Relaxed structures from a DFT study of Co at the Σ13 (510)[001] symmetric tilt grain boundary in fcc Cu

They can include metastable forms and reference structures, such as a clean host or a free molecule. Learned potentials proposed many of the starting structures, and made any amorphous part.

A periodic cell (1 Co and 204 Cu atoms, net moment 2 μB), relaxed in r2SCAN with the first 36 atoms held:
205
Lattice="10.727 0 0 0 9.1162 0 0 0 24.288" pbc="T T T"
Cu 2.682 0.606 0
Cu 6.257 0.606 0
Cu 9.833 0.606 0
Cu 0.894 4.289 0
Cu 4.47 4.289 0
Cu 8.045 4.289 0
Cu 2.682 6.128 0
Cu 6.257 6.128 0
Cu 9.833 6.128 0
Cu 0.894 7.963 0
Cu 4.47 7.963 0
Cu 8.045 7.963 0
Cu 2.682 2.718 1.156
Cu 6.257 2.718 1.156
Cu 9.833 2.718 1.156
Cu 0.894 0.916 1.518
Cu 4.47 0.916 1.518
Cu 8.045 0.916 1.518
Cu 2.682 8.123 1.769
Cu 6.257 8.123 1.769
Cu 9.833 8.123 1.769
Cu 0.894 6.397 1.901
Cu 4.47 6.397 1.901
Cu 8.045 6.397 1.901
Cu 0.894 6.397 22.387
Cu 4.47 6.397 22.387
Cu 8.045 6.397 22.387
Cu 2.682 8.123 22.519
Cu 6.257 8.123 22.519
Cu 9.833 8.123 22.519
Cu 0.894 0.916 22.77
Cu 4.47 0.916 22.77
Cu 8.045 0.916 22.77
Cu 2.682 2.718 23.132
Cu 6.257 2.718 23.132
Cu 9.833 2.718 23.132
Cu 2.682 4.811 2.233
Cu 6.257 4.809 2.237
Cu 9.834 4.809 2.236
Cu 0.896 3.076 2.737
Cu 4.469 3.076 2.737
Cu 8.046 3.077 2.737
Cu 2.683 1.206 3.15
Cu 6.256 1.207 3.145
Cu 9.836 1.207 3.145
Cu 0.899 8.506 3.482
Cu 4.467 8.506 3.481
Cu 8.046 8.506 3.476
Cu 2.683 6.778 3.803
Cu 6.254 6.777 3.799
Cu 9.838 6.777 3.799
Cu 0.9 5.107 4.099
Cu 4.467 5.107 4.099
Cu 8.048 5.107 4.1
Cu 2.684 3.375 4.433
Cu 6.257 3.371 4.432
Cu 9.838 3.371 4.432
Cu 0.897 1.577 4.813
Cu 4.471 1.576 4.813
Cu 8.048 1.573 4.805
Cu 2.685 8.898 5.211
Cu 6.258 8.899 5.191
Cu 9.839 8.899 5.191
Cu 0.905 7.138 5.584
Cu 4.466 7.138 5.583
Cu 8.049 7.143 5.564
Cu 2.685 5.403 5.916
Cu 6.251 5.402 5.902
Cu 9.847 5.402 5.902
Cu 0.898 3.681 6.206
Cu 4.474 3.68 6.206
Cu 8.049 3.669 6.191
Cu 2.686 1.95 6.523
Cu 6.265 1.933 6.525
Cu 9.834 1.933 6.526
Cu 0.894 0.172 6.905
Cu 4.48 0.17 6.905
Cu 8.05 0.177 6.9
Cu 2.688 7.487 7.331
Cu 6.265 7.505 7.281
Cu 9.836 7.506 7.281
Cu 8.05 5.704 7.63
Cu 0.91 5.709 7.703
Cu 4.466 5.708 7.7
Cu 2.687 3.985 8.02
Cu 6.272 3.968 8.003
Cu 9.83 3.969 8.003
Cu 0.887 2.293 8.296
Cu 4.49 2.292 8.295
Cu 8.052 2.298 8.312
Cu 2.689 0.582 8.581
Cu 6.272 0.566 8.625
Cu 9.832 0.566 8.624
Cu 0.879 7.867 8.969
Cu 4.501 7.865 8.972
Cu 8.052 7.876 8.959
Cu 6.316 6.015 9.329
Cu 9.786 6.018 9.329
Cu 2.691 6.005 9.499
Cu 0.877 4.244 9.86
Cu 4.501 4.242 9.859
Cu 8.053 4.278 9.889
Cu 2.691 2.608 10.128
Cu 6.29 2.665 10.213
Cu 9.816 2.664 10.212
Cu 8.053 0.941 10.349
Cu 0.877 0.954 10.352
Cu 4.505 0.953 10.353
Cu 2.691 8.3 10.518
Cu 6.273 8.184 10.618
Cu 9.835 8.186 10.616
Cu 0.731 6.328 10.965
Cu 4.652 6.321 10.973
Cu 8.051 6.384 10.982
Co 2.692 4.398 11.836
Cu 6.277 1.101 12.145
Cu 9.833 1.102 12.143
Cu 2.693 1.194 12.13
Cu 0.798 2.914 12.135
Cu 4.587 2.917 12.141
Cu 8.054 2.891 12.138
Cu 6.377 4.748 12.115
Cu 9.734 4.744 12.1
Cu 8.056 8.488 12.144
Cu 2.689 6.678 12.248
Cu 0.93 8.477 12.164
Cu 4.453 8.476 12.164
Cu 0.623 6.363 13.33
Cu 4.75 6.365 13.339
Cu 8.062 6.4 13.312
Cu 6.298 8.233 13.7
Cu 9.815 8.238 13.701
Cu 2.693 8.394 13.817
Cu 0.888 1.013 13.93
Cu 4.498 1.012 13.931
Cu 8.056 0.969 13.939
Cu 2.693 2.731 14.04
Cu 6.298 2.697 14.06
Cu 9.816 2.696 14.057
Cu 0.87 4.288 14.398
Cu 4.516 4.288 14.403
Cu 8.059 4.301 14.398
Cu 2.689 6.058 14.765
Cu 6.353 6.053 15
Cu 9.761 6.056 15.005
Cu 0.874 7.911 15.32
Cu 4.509 7.912 15.322
Cu 8.055 7.913 15.357
Cu 6.268 0.612 15.67
Cu 9.841 0.613 15.67
Cu 2.69 0.668 15.714
Cu 0.894 2.344 15.976
Cu 4.486 2.344 15.977
Cu 8.054 2.327 15.976
Cu 2.69 4.021 16.23
Cu 6.276 3.992 16.282
Cu 9.834 3.991 16.281
Cu 0.919 5.739 16.573
Cu 4.461 5.74 16.57
Cu 8.054 5.728 16.692
Cu 2.689 7.528 16.945
Cu 6.263 7.542 17.018
Cu 9.845 7.543 17.02
Cu 0.902 0.212 17.384
Cu 4.475 0.212 17.384
Cu 8.051 0.214 17.397
Cu 2.688 1.991 17.772
Cu 6.26 1.962 17.767
Cu 9.841 1.962 17.767
Cu 0.903 3.707 18.079
Cu 4.471 3.708 18.078
Cu 8.051 3.687 18.1
Cu 2.688 5.426 18.361
Cu 6.244 5.425 18.382
Cu 9.858 5.424 18.383
Cu 0.914 7.162 18.7
Cu 4.461 7.162 18.699
Cu 8.05 7.17 18.729
Cu 2.686 8.92 19.078
Cu 6.255 8.922 19.101
Cu 9.844 8.922 19.101
Cu 0.901 1.599 19.481
Cu 4.469 1.599 19.481
Cu 8.048 1.593 19.49
Cu 2.684 3.397 19.859
Cu 6.256 3.389 19.857
Cu 9.84 3.389 19.857
Cu 0.903 5.122 20.187
Cu 4.466 5.122 20.187
Cu 8.047 5.123 20.184
Cu 2.685 6.789 20.483
Cu 6.254 6.788 20.487
Cu 9.842 6.788 20.487
Cu 0.901 8.517 20.807
Cu 4.466 8.517 20.806
Cu 8.047 8.517 20.814
Cu 2.683 1.216 21.141
Cu 6.255 1.218 21.145
Cu 9.837 1.218 21.145
Cu 0.896 3.087 21.554
Cu 4.469 3.087 21.553
Cu 8.046 3.087 21.552
Cu 2.681 4.815 22.059
Cu 6.256 4.813 22.052
Cu 9.832 4.813 22.052

A periodic cell (1 Co and 204 Cu atoms, net moment 2 μB), relaxed in r2SCAN with the first 36 atoms held:
205
Lattice="10.727 0 0 0 9.1162 0 0 0 24.288" pbc="T T T"
Cu 2.682 0.606 0
Cu 6.257 0.606 0
Cu 9.833 0.606 0
Cu 0.894 4.289 0
Cu 4.47 4.289 0
Cu 8.045 4.289 0
Cu 2.682 6.128 0
Cu 6.257 6.128 0
Cu 9.833 6.128 0
Cu 0.894 7.963 0
Cu 4.47 7.963 0
Cu 8.045 7.963 0
Cu 2.682 2.718 1.156
Cu 6.257 2.718 1.156
Cu 9.833 2.718 1.156
Cu 0.894 0.916 1.518
Cu 4.47 0.916 1.518
Cu 8.045 0.916 1.518
Cu 2.682 8.123 1.769
Cu 6.257 8.123 1.769
Cu 9.833 8.123 1.769
Cu 0.894 6.397 1.901
Cu 4.47 6.397 1.901
Cu 8.045 6.397 1.901
Cu 0.894 6.397 22.387
Cu 4.47 6.397 22.387
Cu 8.045 6.397 22.387
Cu 2.682 8.123 22.519
Cu 6.257 8.123 22.519
Cu 9.833 8.123 22.519
Cu 0.894 0.916 22.77
Cu 4.47 0.916 22.77
Cu 8.045 0.916 22.77
Cu 2.682 2.718 23.132
Cu 6.257 2.718 23.132
Cu 9.833 2.718 23.132
Cu 2.682 4.814 2.238
Cu 6.258 4.814 2.238
Cu 9.833 4.816 2.231
Cu 0.893 3.087 2.735
Cu 4.471 3.087 2.736
Cu 8.047 3.087 2.734
Cu 2.679 1.219 3.144
Cu 6.261 1.218 3.145
Cu 9.833 1.217 3.148
Cu 0.889 8.518 3.482
Cu 4.471 8.518 3.476
Cu 8.051 8.517 3.483
Cu 2.676 6.789 3.802
Cu 6.265 6.79 3.803
Cu 9.833 6.789 3.806
Cu 0.889 5.122 4.102
Cu 4.472 5.122 4.104
Cu 8.053 5.122 4.102
Cu 2.68 3.389 4.433
Cu 6.264 3.389 4.433
Cu 9.834 3.397 4.431
Cu 0.892 1.599 4.81
Cu 4.472 1.593 4.803
Cu 8.051 1.601 4.81
Cu 2.678 8.923 5.188
Cu 6.267 8.923 5.191
Cu 9.835 8.921 5.212
Cu 0.882 7.162 5.587
Cu 4.474 7.168 5.56
Cu 8.062 7.161 5.592
Cu 2.668 5.425 5.905
Cu 6.281 5.424 5.906
Cu 9.833 5.426 5.929
Cu 0.893 3.707 6.212
Cu 4.474 3.688 6.192
Cu 8.052 3.709 6.216
Cu 2.683 1.962 6.524
Cu 6.264 1.963 6.526
Cu 9.836 1.992 6.519
Cu 0.897 0.21 6.908
Cu 4.474 0.212 6.894
Cu 8.05 0.213 6.906
Cu 2.683 7.545 7.267
Cu 6.264 7.54 7.275
Cu 9.839 7.53 7.344
Cu 4.476 5.729 7.602
Cu 0.881 5.739 7.709
Cu 8.065 5.74 7.727
Cu 2.697 3.991 8.006
Cu 6.253 3.994 8.011
Cu 9.837 4.02 8.062
Cu 0.909 2.341 8.314
Cu 4.476 2.324 8.315
Cu 8.043 2.343 8.317
Cu 2.689 0.611 8.621
Cu 6.262 0.611 8.624
Cu 9.84 0.67 8.579
Cu 4.475 7.914 8.937
Cu 0.929 7.909 8.975
Cu 8.024 7.918 8.966
Cu 2.762 6.059 9.278
Cu 6.173 6.052 9.306
Cu 9.855 6.057 9.522
Cu 0.942 4.288 9.879
Cu 4.469 4.3 9.891
Cu 8.015 4.287 9.893
Cu 2.718 2.691 10.23
Cu 6.233 2.694 10.23
Cu 9.843 2.737 10.258
Cu 0.918 1.012 10.365
Cu 4.478 0.968 10.356
Cu 8.037 1.016 10.368
Cu 9.839 8.398 10.478
Cu 2.716 8.239 10.596
Cu 6.238 8.232 10.597
Cu 7.807 6.378 10.935
Cu 1.187 6.352 10.97
Cu 4.444 6.403 10.977
Cu 1.01 2.918 12.149
Cu 6.154 4.751 12.075
Cu 9.847 6.684 12.051
Cu 0.878 8.476 12.133
Cu 8.082 8.476 12.137
Cu 2.702 1.101 12.154
Cu 6.258 1.101 12.152
Cu 9.843 1.194 12.166
Cu 4.481 2.891 12.155
Cu 7.947 2.919 12.158
Cu 2.804 4.745 12.212
Cu 4.48 8.487 12.152
Co 9.841 4.403 12.451
Cu 1.074 6.328 13.333
Cu 7.861 6.309 13.303
Cu 4.508 6.38 13.306
Cu 2.703 8.18 13.678
Cu 6.262 8.188 13.68
Cu 9.846 8.3 13.78
Cu 4.48 0.94 13.946
Cu 0.931 0.956 13.942
Cu 8.032 0.954 13.944
Cu 2.72 2.669 14.077
Cu 6.245 2.663 14.08
Cu 9.844 2.614 14.162
Cu 0.931 4.243 14.433
Cu 8.027 4.243 14.44
Cu 4.49 4.278 14.402
Cu 9.832 5.999 14.782
Cu 2.755 6.012 14.956
Cu 6.221 6.02 14.977
Cu 0.928 7.867 15.322
Cu 4.481 7.874 15.334
Cu 8.033 7.861 15.318
Cu 2.699 0.567 15.666
Cu 6.26 0.566 15.669
Cu 9.842 0.585 15.711
Cu 0.917 2.293 15.997
Cu 4.479 2.299 15.981
Cu 8.04 2.292 15.998
Cu 2.7 3.967 16.289
Cu 6.258 3.966 16.291
Cu 9.842 3.985 16.272
Cu 0.892 5.71 16.582
Cu 8.067 5.708 16.595
Cu 4.479 5.703 16.664
Cu 2.693 7.504 17.006
Cu 6.265 7.508 17.013
Cu 9.841 7.486 16.955
Cu 0.906 0.172 17.386
Cu 4.476 0.178 17.391
Cu 8.048 0.171 17.386
Cu 2.691 1.932 17.766
Cu 6.261 1.931 17.768
Cu 9.84 1.949 17.769
Cu 0.9 3.681 18.085
Cu 4.475 3.668 18.103
Cu 8.052 3.679 18.088
Cu 2.676 5.403 18.385
Cu 6.275 5.402 18.387
Cu 9.842 5.404 18.373
Cu 0.892 7.138 18.704
Cu 4.474 7.145 18.725
Cu 8.06 7.139 18.708
Cu 2.684 8.897 19.098
Cu 6.264 8.898 19.1
Cu 9.838 8.896 19.078
Cu 0.896 1.576 19.478
Cu 4.472 1.572 19.487
Cu 8.05 1.575 19.479
Cu 2.681 3.371 19.857
Cu 6.263 3.371 19.858
Cu 9.837 3.375 19.857
Cu 0.893 5.107 20.191
Cu 4.471 5.109 20.188
Cu 8.053 5.107 20.191
Cu 2.68 6.776 20.49
Cu 6.264 6.776 20.49
Cu 9.837 6.777 20.486
Cu 0.893 8.506 20.808
Cu 4.471 8.505 20.814
Cu 8.052 8.505 20.808
Cu 2.681 1.206 21.144
Cu 6.261 1.206 21.144
Cu 9.835 1.205 21.139
Cu 0.893 3.076 21.552
Cu 4.47 3.077 21.551
Cu 8.047 3.075 21.551
Cu 2.681 4.809 22.054
Cu 6.257 4.809 22.053
Cu 9.832 4.81 22.057

A periodic cell (1 Co and 203 Cu atoms, net moment 1.9 μB), relaxed in r2SCAN with the first 36 atoms held:
204
Lattice="10.727 0 0 0 9.1162 0 0 0 24.288" pbc="T T T"
Cu 2.682 0.606 0
Cu 6.257 0.606 0
Cu 9.833 0.606 0
Cu 0.894 4.289 0
Cu 4.47 4.289 0
Cu 8.045 4.289 0
Cu 2.682 6.128 0
Cu 6.257 6.128 0
Cu 9.833 6.128 0
Cu 0.894 7.963 0
Cu 4.47 7.963 0
Cu 8.045 7.963 0
Cu 2.682 2.718 1.156
Cu 6.257 2.718 1.156
Cu 9.833 2.718 1.156
Cu 0.894 0.916 1.518
Cu 4.47 0.916 1.518
Cu 8.045 0.916 1.518
Cu 2.682 8.123 1.769
Cu 6.257 8.123 1.769
Cu 9.833 8.123 1.769
Cu 0.894 6.397 1.901
Cu 4.47 6.397 1.901
Cu 8.045 6.397 1.901
Cu 0.894 6.397 22.387
Cu 4.47 6.397 22.387
Cu 8.045 6.397 22.387
Cu 2.682 8.123 22.519
Cu 6.257 8.123 22.519
Cu 9.833 8.123 22.519
Cu 0.894 0.916 22.77
Cu 4.47 0.916 22.77
Cu 8.045 0.916 22.77
Cu 2.682 2.718 23.132
Cu 6.257 2.718 23.132
Cu 9.833 2.718 23.132
Cu 2.682 4.81 2.245
Cu 6.258 4.81 2.245
Cu 9.834 4.81 2.245
Cu 0.895 3.079 2.747
Cu 4.471 3.079 2.746
Cu 8.046 3.079 2.746
Cu 2.683 1.214 3.154
Cu 6.258 1.214 3.154
Cu 9.834 1.214 3.154
Cu 0.896 8.515 3.487
Cu 4.471 8.515 3.488
Cu 8.047 8.515 3.487
Cu 2.683 6.787 3.809
Cu 6.259 6.787 3.809
Cu 9.834 6.787 3.808
Cu 0.896 5.117 4.112
Cu 4.472 5.117 4.112
Cu 8.047 5.117 4.112
Cu 2.684 3.382 4.449
Cu 6.26 3.382 4.449
Cu 9.836 3.382 4.449
Cu 0.897 1.587 4.828
Cu 4.472 1.588 4.827
Cu 8.049 1.588 4.827
Cu 2.685 8.915 5.213
Cu 6.261 8.915 5.213
Cu 9.837 8.915 5.213
Cu 0.898 7.16 5.592
Cu 4.473 7.159 5.592
Cu 8.049 7.159 5.592
Cu 2.686 5.421 5.923
Cu 6.261 5.421 5.923
Cu 9.837 5.421 5.923
Cu 0.898 3.693 6.222
Cu 4.474 3.693 6.222
Cu 8.05 3.693 6.221
Cu 2.686 1.955 6.554
Cu 6.262 1.956 6.552
Cu 9.838 1.956 6.554
Cu 0.899 0.2 6.934
Cu 4.475 0.2 6.931
Cu 8.051 0.2 6.931
Cu 2.687 7.527 7.317
Cu 6.263 7.528 7.316
Cu 9.839 7.528 7.316
Cu 0.9 5.734 7.694
Cu 4.476 5.732 7.695
Cu 8.051 5.732 7.694
Cu 2.688 3.998 8.034
Cu 6.264 3.996 8.033
Cu 9.839 3.998 8.034
Cu 0.901 2.328 8.34
Cu 4.476 2.326 8.337
Cu 8.054 2.326 8.337
Cu 2.689 0.597 8.658
Cu 6.265 0.601 8.656
Cu 9.84 0.597 8.658
Cu 0.902 7.901 8.993
Cu 4.477 7.902 8.989
Cu 8.054 7.902 8.989
Cu 2.69 6.038 9.398
Cu 6.265 6.036 9.396
Cu 9.838 6.039 9.396
Cu 0.901 4.309 9.897
Cu 4.478 4.304 9.9
Cu 8.053 4.303 9.9
Cu 2.689 2.715 10.245
Cu 6.266 2.716 10.245
Cu 9.843 2.715 10.246
Cu 0.903 0.991 10.379
Cu 4.48 0.989 10.377
Cu 8.053 0.99 10.378
Cu 2.692 8.197 10.631
Cu 6.267 8.201 10.625
Cu 9.84 8.198 10.631
Cu 0.9 6.397 10.988
Cu 4.483 6.398 10.987
Cu 8.049 6.397 10.988
Cu 2.698 1.144 12.149
Cu 6.267 1.15 12.148
Cu 4.476 2.983 12.147
Cu 8.057 2.983 12.146
Cu 2.692 4.823 12.114
Cu 6.266 4.82 12.137
Cu 9.839 4.824 12.124
Cu 0.903 8.508 12.149
Cu 4.483 8.504 12.149
Cu 8.051 8.505 12.149
Cu 9.836 1.144 12.151
Co 0.904 2.967 12.152
Cu 0.905 6.39 13.298
Cu 4.479 6.392 13.3
Cu 8.053 6.393 13.3
Cu 2.693 8.193 13.665
Cu 6.267 8.196 13.669
Cu 9.842 8.192 13.664
Cu 0.904 0.989 13.917
Cu 4.481 0.988 13.919
Cu 8.052 0.988 13.919
Cu 2.693 2.716 14.048
Cu 6.267 2.718 14.046
Cu 9.841 2.716 14.049
Cu 0.905 4.306 14.393
Cu 4.481 4.303 14.394
Cu 8.055 4.304 14.394
Cu 2.692 6.035 14.896
Cu 6.266 6.033 14.894
Cu 9.843 6.035 14.895
Cu 0.903 7.898 15.298
Cu 4.478 7.898 15.301
Cu 8.055 7.898 15.301
Cu 2.69 0.596 15.634
Cu 6.265 0.598 15.636
Cu 9.841 0.596 15.633
Cu 0.901 2.328 15.952
Cu 4.477 2.327 15.956
Cu 8.053 2.326 15.956
Cu 2.691 3.995 16.259
Cu 6.265 3.995 16.26
Cu 9.84 3.996 16.259
Cu 0.901 5.732 16.597
Cu 4.477 5.731 16.597
Cu 8.053 5.732 16.596
Cu 2.689 7.526 16.973
Cu 6.265 7.526 16.972
Cu 9.841 7.526 16.972
Cu 0.9 0.2 17.357
Cu 4.475 0.199 17.359
Cu 8.052 0.199 17.359
Cu 2.686 1.953 17.738
Cu 6.263 1.953 17.74
Cu 9.839 1.953 17.738
Cu 0.899 3.691 18.071
Cu 4.474 3.691 18.072
Cu 8.05 3.691 18.071
Cu 2.687 5.42 18.366
Cu 6.263 5.421 18.366
Cu 9.838 5.42 18.366
Cu 0.898 7.16 18.697
Cu 4.474 7.159 18.697
Cu 8.05 7.159 18.697
Cu 2.685 8.913 19.077
Cu 6.261 8.913 19.076
Cu 9.837 8.913 19.077
Cu 0.896 1.585 19.464
Cu 4.471 1.586 19.464
Cu 8.049 1.586 19.464
Cu 2.684 3.381 19.84
Cu 6.26 3.38 19.84
Cu 9.835 3.38 19.84
Cu 0.896 5.117 20.177
Cu 4.471 5.117 20.177
Cu 8.047 5.117 20.177
Cu 2.684 6.785 20.481
Cu 6.26 6.786 20.48
Cu 9.835 6.786 20.481
Cu 0.896 8.514 20.803
Cu 4.471 8.514 20.802
Cu 8.047 8.514 20.802
Cu 2.683 1.213 21.135
Cu 6.259 1.213 21.134
Cu 9.834 1.213 21.135
Cu 0.894 3.079 21.542
Cu 4.47 3.079 21.541
Cu 8.046 3.079 21.542
Cu 2.681 4.81 22.045
Cu 6.256 4.809 22.044
Cu 9.832 4.81 22.045

A slab (1 Co and 203 Cu atoms, net moment 1.8 μB), relaxed in r2SCAN with the first 36 atoms held:
204
Lattice="10.727 0 0 0 9.1162 0 0 0 36.42" pbc="T T F"
Cu 0.897 6.409 17.013
Cu 4.473 6.409 17.013
Cu 8.048 6.409 17.013
Cu 2.685 8.138 17.146
Cu 6.261 8.138 17.146
Cu 9.836 8.138 17.146
Cu 0.897 0.931 17.391
Cu 4.473 0.931 17.391
Cu 8.048 0.931 17.391
Cu 2.685 2.721 17.74
Cu 6.261 2.721 17.74
Cu 9.836 2.721 17.74
Cu 2.685 0.624 18.911
Cu 6.261 0.624 18.911
Cu 9.836 0.624 18.911
Cu 0.897 4.307 18.859
Cu 4.473 4.307 18.859
Cu 8.048 4.307 18.859
Cu 2.685 6.146 18.915
Cu 6.261 6.146 18.915
Cu 9.836 6.146 18.915
Cu 0.897 7.982 18.912
Cu 4.473 7.982 18.912
Cu 8.048 7.982 18.912
Cu 2.685 2.747 20.052
Cu 6.261 2.747 20.052
Cu 9.836 2.747 20.052
Cu 0.897 0.942 20.418
Cu 4.473 0.942 20.418
Cu 8.048 0.942 20.418
Cu 2.685 8.139 20.676
Cu 6.261 8.139 20.676
Cu 9.836 8.139 20.676
Cu 0.897 6.412 20.809
Cu 4.473 6.412 20.809
Cu 8.048 6.412 20.809
Cu 0.903 8.666 6.487
Cu 4.479 8.667 6.488
Cu 8.054 8.667 6.488
Cu 2.691 1.253 6.798
Cu 6.267 1.253 6.798
Cu 9.842 1.253 6.798
Cu 0.903 2.986 7.112
Cu 4.479 2.986 7.113
Cu 8.055 2.986 7.113
Cu 2.691 4.727 7.43
Cu 6.267 4.727 7.43
Cu 9.842 4.727 7.43
Cu 0.903 6.476 7.715
Cu 4.479 6.476 7.715
Cu 8.054 6.476 7.715
Cu 2.69 8.203 8.065
Cu 6.266 8.203 8.065
Cu 9.842 8.203 8.065
Cu 0.903 0.898 8.486
Cu 4.479 0.898 8.487
Cu 8.055 0.898 8.487
Cu 2.691 2.661 8.823
Cu 6.267 2.661 8.823
Cu 9.843 2.661 8.823
Cu 0.904 4.413 9.139
Cu 4.479 4.413 9.139
Cu 8.055 4.413 9.139
Cu 2.692 6.15 9.475
Cu 6.267 6.15 9.475
Cu 9.843 6.15 9.475
Cu 0.904 7.896 9.842
Cu 4.479 7.896 9.841
Cu 8.055 7.896 9.841
Cu 2.692 0.538 10.216
Cu 6.267 0.538 10.216
Cu 9.843 0.538 10.216
Cu 0.903 2.303 10.576
Cu 4.479 2.303 10.576
Cu 8.055 2.303 10.576
Cu 2.692 4.048 10.915
Cu 6.268 4.048 10.915
Cu 9.843 4.048 10.915
Cu 0.903 5.784 11.241
Cu 4.479 5.785 11.242
Cu 8.055 5.785 11.242
Cu 2.691 7.535 11.583
Cu 6.266 7.535 11.583
Cu 9.842 7.535 11.583
Cu 0.902 0.185 11.958
Cu 4.478 0.185 11.957
Cu 8.053 0.185 11.957
Cu 2.689 1.947 12.335
Cu 6.265 1.948 12.334
Cu 9.841 1.948 12.335
Cu 0.901 3.702 12.686
Cu 4.477 3.702 12.685
Cu 8.053 3.702 12.685
Cu 2.689 5.443 13.008
Cu 6.264 5.443 13.008
Cu 9.84 5.443 13.008
Cu 0.901 7.178 13.334
Cu 4.476 7.178 13.334
Cu 8.052 7.178 13.334
Cu 2.688 8.922 13.688
Cu 6.263 8.923 13.688
Cu 9.839 8.923 13.688
Cu 0.9 1.591 14.066
Cu 4.476 1.591 14.066
Cu 8.051 1.591 14.066
Cu 2.688 3.385 14.448
Cu 6.263 3.384 14.448
Cu 9.839 3.385 14.448
Cu 0.899 5.127 14.801
Cu 4.475 5.127 14.8
Cu 8.051 5.127 14.8
Cu 2.687 6.803 15.112
Cu 6.262 6.803 15.112
Cu 9.838 6.803 15.112
Cu 0.898 8.531 15.427
Cu 4.474 8.531 15.427
Cu 8.05 8.531 15.426
Cu 2.686 1.22 15.745
Cu 6.262 1.22 15.745
Cu 9.837 1.22 15.745
Cu 0.898 3.086 16.152
Cu 4.474 3.086 16.152
Cu 8.049 3.086 16.151
Cu 2.685 4.819 16.667
Cu 6.26 4.819 16.666
Cu 9.836 4.819 16.666
Cu 2.685 4.826 21.162
Cu 6.26 4.825 21.164
Cu 9.835 4.826 21.163
Cu 0.898 3.094 21.657
Cu 4.474 3.094 21.657
Cu 8.049 3.093 21.658
Cu 2.685 1.237 22.055
Cu 6.261 1.238 22.055
Cu 9.837 1.237 22.055
Cu 0.898 8.54 22.383
Cu 4.473 8.541 22.383
Cu 8.05 8.541 22.383
Cu 2.684 6.808 22.714
Cu 6.261 6.807 22.714
Cu 9.837 6.808 22.714
Cu 0.897 5.131 23.022
Cu 4.473 5.131 23.02
Cu 8.049 5.131 23.02
Cu 2.686 3.393 23.362
Cu 6.261 3.393 23.365
Cu 9.837 3.393 23.362
Cu 0.898 1.602 23.741
Cu 4.473 1.602 23.741
Cu 8.05 1.602 23.741
Cu 2.686 8.938 24.115
Cu 6.263 8.938 24.111
Cu 9.839 8.938 24.115
Cu 0.899 7.188 24.484
Cu 4.475 7.186 24.48
Cu 8.051 7.186 24.481
Cu 2.688 5.441 24.82
Cu 6.263 5.442 24.822
Cu 9.839 5.441 24.82
Cu 0.901 3.706 25.14
Cu 4.476 3.709 25.139
Cu 8.052 3.709 25.138
Cu 2.689 1.97 25.475
Cu 6.264 1.967 25.475
Cu 9.839 1.97 25.476
Cu 0.9 0.207 25.849
Cu 4.476 0.204 25.844
Cu 8.051 0.204 25.844
Cu 2.689 7.543 26.223
Cu 6.265 7.546 26.22
Cu 9.84 7.543 26.223
Cu 0.901 5.791 26.582
Cu 4.476 5.792 26.584
Cu 8.052 5.792 26.583
Cu 2.688 4.058 26.928
Cu 6.264 4.058 26.927
Cu 9.84 4.059 26.928
Cu 0.901 2.323 27.257
Cu 4.476 2.327 27.251
Cu 8.052 2.327 27.251
Cu 2.689 0.569 27.578
Cu 6.264 0.57 27.577
Cu 9.838 0.569 27.578
Cu 4.475 7.917 27.936
Cu 8.052 7.916 27.937
Co 0.901 7.906 27.951
Cu 2.687 6.101 28.37
Cu 6.263 6.1 28.36
Cu 9.839 6.101 28.37
Cu 0.899 4.38 28.696
Cu 4.476 4.375 28.7
Cu 8.05 4.375 28.7
Cu 2.688 2.636 28.968
Cu 6.264 2.634 28.967
Cu 9.84 2.636 28.967
Cu 0.9 0.895 29.294
Cu 4.478 0.901 29.285
Cu 8.049 0.901 29.285
Cu 2.692 8.281 29.622
Cu 6.263 8.281 29.614
Cu 9.835 8.281 29.623
Cu 4.482 6.571 29.938
Cu 8.044 6.571 29.938
Cu 0.9 6.577 29.956
